Relaxed point defects in CdBeS2 (I-42d)

Each is one defect in a periodic cell, named by the atoms that it adds and removes. Nearby atoms may have rearranged, and its site needn't be the most stable one. Unless it was free, the lattice is the bulk crystal's, which may come from another functional.

One Cd vacancy (Be16Cd15S32), relaxed in r2SCAN:
63
Lattice="-10.9399 0 0 0 -10.9399 0 16.4098 16.4098 10.1833" pbc="T T T"
Be -2.771 -2.683 0.03
Cd -5.413 0.002 0.029
Be -8.132 -2.486 0.282
S -9.066 0.945 0.972
S -7.265 -6.91 1.237
S -1.679 -6.825 1.223
S -3.755 -4.181 1.208
S -1.758 -1.313 1.172
S 1.707 -4.009 1.301
S -3.738 1.405 1.276
S -6.908 -1.419 1.516
Cd -0.031 2.472 2.218
Be -2.707 -5.486 2.519
Be 2.666 -5.504 2.515
Cd -0.103 -2.609 2.458
Be -2.729 -0.06 2.483
Cd -5.477 2.733 2.504
Be 2.865 -0.113 2.635
Cd -5.278 -2.897 2.717
S 1.239 4.334 3.659
S 4.074 -4.543 3.812
S -1.371 -4.429 3.788
S 1.39 -1.04 3.831
S -1.335 0.982 3.769
S -4.101 4.432 3.784
S -4.065 -1.014 3.872
S 4.079 1.075 3.855
Cd -2.693 2.723 4.992
Be -0.043 5.444 5.043
Be 0.018 0.001 5.087
Be 5.462 -0.028 5.078
Cd 2.606 2.776 5.066
Be 5.47 5.42 5.066
Cd 2.739 8.152 5.083
Cd 8.22 8.174 5.138
S 6.504 1.374 6.334
S 1.051 6.766 6.34
S 4.438 9.565 6.349
S 0.971 1.38 6.403
S 4.385 4.1 6.352
S 9.83 4.126 6.381
S 6.452 6.8 6.356
S 9.923 9.592 6.372
Be 5.089 2.473 7.296
Be 11 8.2 7.575
Cd 2.722 10.921 7.631
Be 10.869 2.776 7.657
Cd 8.155 5.507 7.709
Be 5.399 8.163 7.665
Cd 8.217 10.959 7.685
Cd 2.809 5.531 7.821
S 12.282 3.749 8.888
S 9.675 7.179 8.855
S 6.853 9.192 8.886
S 12.273 9.26 8.902
S 4.127 12.662 8.904
S 4.17 7.194 9.014
S 9.422 12.817 8.956
S 6.917 15.701 9.865
Be 8.281 8.148 10.035
Be 13.702 8.224 10.117
Cd 10.827 10.976 10.137
Cd 5.541 10.955 10.182
